Relaxed structures: R-3m Ge4As2Te7(0001) on R-3m Sr3V2O8(0001)

7 cells of Ge4As2Te7(0001) on 4 of Sr3V2O8(0001), with [5-4-10] along [1-210]; the film is strained by +1.8% and +1.8% in the plane and −1.4% along its normal. The learned potential PET-MAD placed the film on the substrate, for up to three pairs of terminations. DFT then relaxed up to 6 Å on each side of the interface, with the rest of the substrate held and the rest of the film rigid, and the same atoms of each slab alone.

The interface (14 As, 28 Ge, 96 O, 36 Sr, 49 Te and 24 V atoms), relaxed in r2SCAN+rVV10:
247
Lattice="11.1574 0 0 -5.5787 9.6626 0 0 0 56" pbc="T T F"
Sr 5.482 0.011 7.124
Sr 11.061 0.011 7.124
Sr 2.693 4.842 7.124
Sr 8.271 4.842 7.124
O 2.416 0.122 7.365
O 7.995 0.122 7.365
O -0.373 4.954 7.365
O 5.205 4.954 7.365
O 4.235 2.178 7.553
O 9.813 2.178 7.553
O 1.446 7.01 7.553
O 7.024 7.01 7.553
O 1.511 2.726 7.753
O 7.09 2.726 7.753
O -1.278 7.558 7.753
O 4.301 7.558 7.753
V 2.739 1.606 8.136
V 8.318 1.606 8.136
V -0.05 6.438 8.136
V 5.528 6.438 8.136
O -2.598 4.674 9.403
O 2.981 4.674 9.403
O -5.387 9.505 9.403
O 0.191 9.505 9.403
Sr -0.165 3.414 9.541
Sr 5.414 3.414 9.541
Sr -2.954 8.245 9.541
Sr 2.624 8.245 9.541
O 2.885 1.289 9.809
O 8.463 1.289 9.809
O 0.095 6.12 9.809
O 5.674 6.12 9.809
V 5.573 0.002 11.082
V 11.152 0.002 11.082
V 2.783 4.833 11.082
V 8.362 4.833 11.082
O -0.07 1.635 11.577
O 5.508 1.635 11.577
O 1.397 3.992 11.614
O 6.976 3.992 11.614
O -2.86 6.466 11.577
O 2.719 6.466 11.577
O -1.392 8.823 11.614
O 4.187 8.823 11.614
O -1.423 4.078 11.749
O 4.156 4.078 11.749
O -4.212 8.909 11.749
O 1.367 8.909 11.749
Sr 2.789 1.61 12.221
Sr 8.368 1.61 12.221
Sr 0 6.442 12.221
Sr 5.579 6.442 12.221
Sr 0 3.221 13.641
Sr 5.579 3.221 13.641
Sr -2.789 8.052 13.641
Sr 2.789 8.052 13.641
O 1.395 0.806 14.239
O 4.183 0.806 14.239
O 6.974 0.806 14.239
O 9.762 0.806 14.239
O 2.789 3.22 14.239
O 8.368 3.22 14.239
O -1.394 5.637 14.239
O 1.394 5.637 14.239
O 4.185 5.637 14.239
O 6.973 5.637 14.239
O 0 8.051 14.239
O 5.579 8.051 14.239
V 0 0 14.824
V 5.579 0 14.824
V -2.789 4.831 14.824
V 2.789 4.831 14.824
O 0 3.221 16.051
O 5.579 3.221 16.051
O -2.789 8.052 16.051
O 2.789 8.052 16.051
Sr 2.789 1.61 16.287
Sr 8.368 1.61 16.287
Sr 0 6.442 16.287
Sr 5.579 6.442 16.287
O 0 0 16.523
O 5.579 0 16.523
O -2.789 4.831 16.523
O 2.789 4.831 16.523
V 0 3.221 17.75
V 5.579 3.221 17.75
V -2.789 8.052 17.75
V 2.789 8.052 17.75
O 2.789 0.001 18.335
O 8.368 0.001 18.335
O -1.396 2.415 18.335
O 1.395 2.415 18.335
O 4.183 2.415 18.335
O 6.974 2.415 18.335
O 0 4.832 18.335
O 5.579 4.832 18.335
O -4.185 7.247 18.335
O -1.394 7.247 18.335
O 1.394 7.247 18.335
O 4.185 7.247 18.335
Sr 0 0 18.933
Sr 5.579 0 18.933
Sr -2.789 4.831 18.933
Sr 2.789 4.831 18.933
Sr 2.789 1.61 20.353
Sr 8.368 1.61 20.353
Sr 0 6.442 20.353
Sr 5.579 6.442 20.353
O -4.078 8.855 20.786
O 1.501 8.873 20.805
O 5.54 1.587 20.948
O 1.272 4.056 20.85
O 6.851 4.071 20.864
O -0.026 1.567 20.985
O -1.507 3.921 20.981
O 4.08 3.962 20.964
O 2.857 6.423 21.045
O -1.278 8.792 20.958
O 4.295 8.778 20.959
O -2.701 6.42 21.055
V -0.053 3.196 21.505
V 5.514 3.209 21.49
V -2.733 8.074 21.482
V 2.838 8.07 21.494
O 2.624 1.871 22.726
O 8.13 1.767 22.757
O 0.347 6.432 22.809
O 5.896 6.507 22.842
Sr 2.493 4.743 23.05
Sr -5.332 9.463 23
Sr 0.292 9.586 22.982
Sr 8.063 4.721 23.059
O -2.912 8.391 23.136
O 0.078 3.287 23.194
O 5.621 3.257 23.182
O 2.678 8.358 23.158
V 2.86 1.649 24.385
V 8.452 1.626 24.422
V -0.086 6.384 24.467
V 5.516 6.388 24.519
O -1.753 6.093 24.685
O 3.842 6.104 24.747
O 9.839 0.7 24.803
O 4.263 0.753 24.785
O 1.52 0.844 25.08
O 3.011 3.168 25.137
O 8.694 3.165 25.09
O 0.211 7.944 25.126
O 7.107 0.879 25.184
O 6.458 5.159 25.23
O 5.895 7.896 25.23
O 0.877 5.226 25.266
Sr -2.64 8.262 25.411
Sr 0.053 2.899 25.477
Sr 5.55 2.913 25.48
Sr 2.822 8.214 25.464
Te 10.072 0.164 28.33
Te 3.073 1.734 28.423
Te 3.846 5.787 28.403
Te 0.687 8.573 28.365
Te 7.078 3.042 28.503
Te -0.192 4.577 28.524
Te -3.457 7.184 28.543
As 7.75 0.771 29.787
As 4.647 3.626 29.875
As 1.42 6.545 29.943
As 5.229 7.773 29.882
As 0.526 2.572 30.115
As -2.594 5.206 30.083
As -1.964 9.374 30.063
Te 5.375 1.219 31.812
Te 9.426 2.619 31.82
Te 2.202 3.995 31.8
Te 6.209 5.368 31.837
Te -0.954 6.775 31.819
Te 3.002 8.122 31.814
Te -4.16 9.526 31.801
Ge 10.117 0.5 33.486
Ge 2.944 1.88 33.486
Ge 6.929 3.261 33.486
Ge -0.244 4.641 33.486
Ge 3.741 6.021 33.486
Ge -3.432 7.402 33.486
Ge 0.553 8.782 33.486
Te 7.802 0.756 35.243
Te 0.63 2.137 35.243
Te 4.615 3.517 35.243
Te -2.558 4.898 35.243
Te 1.427 6.278 35.243
Te 5.412 7.658 35.243
Te -1.761 9.039 35.243
Ge 1.351 0.036 36.951
Ge 5.336 1.416 36.951
Ge 9.321 2.797 36.951
Ge 2.148 4.177 36.951
Ge 6.133 5.558 36.951
Ge -1.04 6.938 36.951
Ge 2.945 8.318 36.951
Te 10.189 0.301 38.666
Te 3.016 1.682 38.666
Te 7.001 3.062 38.666
Te -0.172 4.443 38.666
Te 3.813 5.823 38.666
Te -3.36 7.203 38.666
Te 0.625 8.584 38.666
Ge 7.724 0.959 40.435
Ge 0.551 2.339 40.435
Ge 4.536 3.72 40.435
Ge -2.636 5.1 40.435
Ge 1.348 6.481 40.435
Ge 5.333 7.861 40.435
Ge -1.839 9.241 40.435
Te 5.406 1.221 42.102
Te 9.391 2.602 42.102
Te 2.219 3.982 42.102
Te 6.203 5.362 42.102
Te -0.969 6.743 42.102
Te 3.016 8.123 42.102
Te -4.157 9.503 42.102
Ge 10.111 0.509 43.912
Ge 2.939 1.89 43.912
Ge 6.923 3.27 43.912
Ge -0.249 4.65 43.912
Ge 3.736 6.031 43.912
Ge -3.437 7.411 43.912
Ge 0.548 8.791 43.912
Te 7.785 0.803 45.529
Te 0.612 2.183 45.529
Te 4.597 3.564 45.529
Te -2.575 4.944 45.529
Te 1.409 6.324 45.529
Te 5.394 7.705 45.529
Te -1.778 9.085 45.529
As 1.319 0.136 47.386
As 5.304 1.516 47.386
As 9.289 2.897 47.386
As 2.116 4.277 47.386
As 6.101 5.657 47.386
As -1.072 7.038 47.386
As 2.913 8.418 47.386
Te 10.168 0.35 48.885
Te 2.995 1.73 48.885
Te 6.98 3.111 48.885
Te -0.193 4.491 48.885
Te 3.792 5.872 48.885
Te -3.381 7.252 48.885
Te 0.604 8.632 48.885

The strained slab of R-3m Ge4As2Te7(0001) alone (14 As, 28 Ge and 49 Te atoms), relaxed in r2SCAN+rVV10:
91
Lattice="11.1574 0 0 -5.5787 9.6626 0 0 0 33.6" pbc="T T F"
Te 10.18 0.317 6.59
Te 3.007 1.698 6.59
Te 6.992 3.079 6.589
Te -0.181 4.459 6.589
Te 3.804 5.839 6.589
Te -3.369 7.22 6.588
Te 0.617 8.6 6.589
As 7.706 0.984 8.084
As 0.534 2.365 8.084
As 4.519 3.745 8.084
As -2.654 5.126 8.083
As 1.331 6.506 8.084
As 5.316 7.885 8.084
As -1.857 9.266 8.084
Te 5.403 1.229 9.926
Te 9.388 2.61 9.926
Te 2.215 3.989 9.926
Te 6.201 5.369 9.926
Te -0.972 6.75 9.926
Te 3.012 8.131 9.926
Te -4.16 9.511 9.926
Ge 10.114 0.499 11.594
Ge 2.942 1.879 11.594
Ge 6.926 3.26 11.594
Ge -0.246 4.64 11.594
Ge 3.739 6.021 11.594
Ge -3.434 7.401 11.594
Ge 0.551 8.781 11.594
Te 7.8 0.756 13.351
Te 0.628 2.136 13.351
Te 4.612 3.516 13.351
Te -2.56 4.897 13.351
Te 1.425 6.277 13.351
Te 5.409 7.657 13.351
Te -1.763 9.038 13.351
Ge 1.349 0.035 15.059
Ge 5.334 1.415 15.059
Ge 9.318 2.796 15.059
Ge 2.146 4.176 15.059
Ge 6.131 5.556 15.059
Ge -1.042 6.937 15.059
Ge 2.943 8.317 15.059
Te 10.186 0.3 16.774
Te 3.014 1.681 16.774
Te 6.999 3.061 16.774
Te -0.174 4.442 16.774
Te 3.811 5.822 16.774
Te -3.362 7.202 16.774
Te 0.623 8.583 16.774
Ge 7.722 0.958 18.543
Ge 0.549 2.338 18.543
Ge 4.534 3.719 18.543
Ge -2.639 5.099 18.543
Ge 1.346 6.48 18.543
Ge 5.331 7.86 18.543
Ge -1.842 9.24 18.543
Te 5.404 1.22 20.21
Te 9.389 2.601 20.21
Te 2.216 3.981 20.21
Te 6.201 5.361 20.21
Te -0.971 6.742 20.21
Te 3.013 8.122 20.21
Te -4.159 9.502 20.21
Ge 10.109 0.508 22.02
Ge 2.936 1.889 22.02
Ge 6.921 3.269 22.02
Ge -0.251 4.649 22.02
Ge 3.734 6.03 22.02
Ge -3.439 7.41 22.02
Ge 0.546 8.79 22.02
Te 7.783 0.802 23.637
Te 0.61 2.182 23.637
Te 4.595 3.562 23.637
Te -2.578 4.943 23.637
Te 1.407 6.323 23.637
Te 5.392 7.704 23.637
Te -1.781 9.084 23.637
As 1.317 0.135 25.494
As 5.302 1.515 25.494
As 9.287 2.896 25.494
As 2.114 4.276 25.494
As 6.099 5.656 25.494
As -1.074 7.037 25.494
As 2.911 8.417 25.494
Te 10.165 0.349 26.993
Te 2.993 1.729 26.993
Te 6.978 3.11 26.993
Te -0.195 4.49 26.993
Te 3.79 5.871 26.993
Te -3.383 7.251 26.993
Te 0.602 8.631 26.993
